Relaxed crystal structures

YGaTe2 (P21/m), relaxed in r2SCAN+rVV10:
{"group": "P2_1/m", "cell": {"a": 6.114, "b": 4.321, "c": 8.639, "beta": 110.4}, "sites": [["Y", "2e", 0.1292, 0.25, 0.2895], ["Ga", "2e", 0.259, 0.25, 0.8083], ["Te", "2e", 0.7045, 0.25, 0.4277], ["Te", "2e", 0.7291, 0.25, 0.9268]]}

YGaTe2 (R-3m), relaxed in r2SCAN+rVV10:
{"group": "R-3m", "cell": {"a": 4.343, "c": 22.522}, "sites": [["Ga", "3a", 0, 0, 0], ["Y", "3b", 0, 0, 0.5], ["Te", "6c", 0, 0, 0.2466]]}
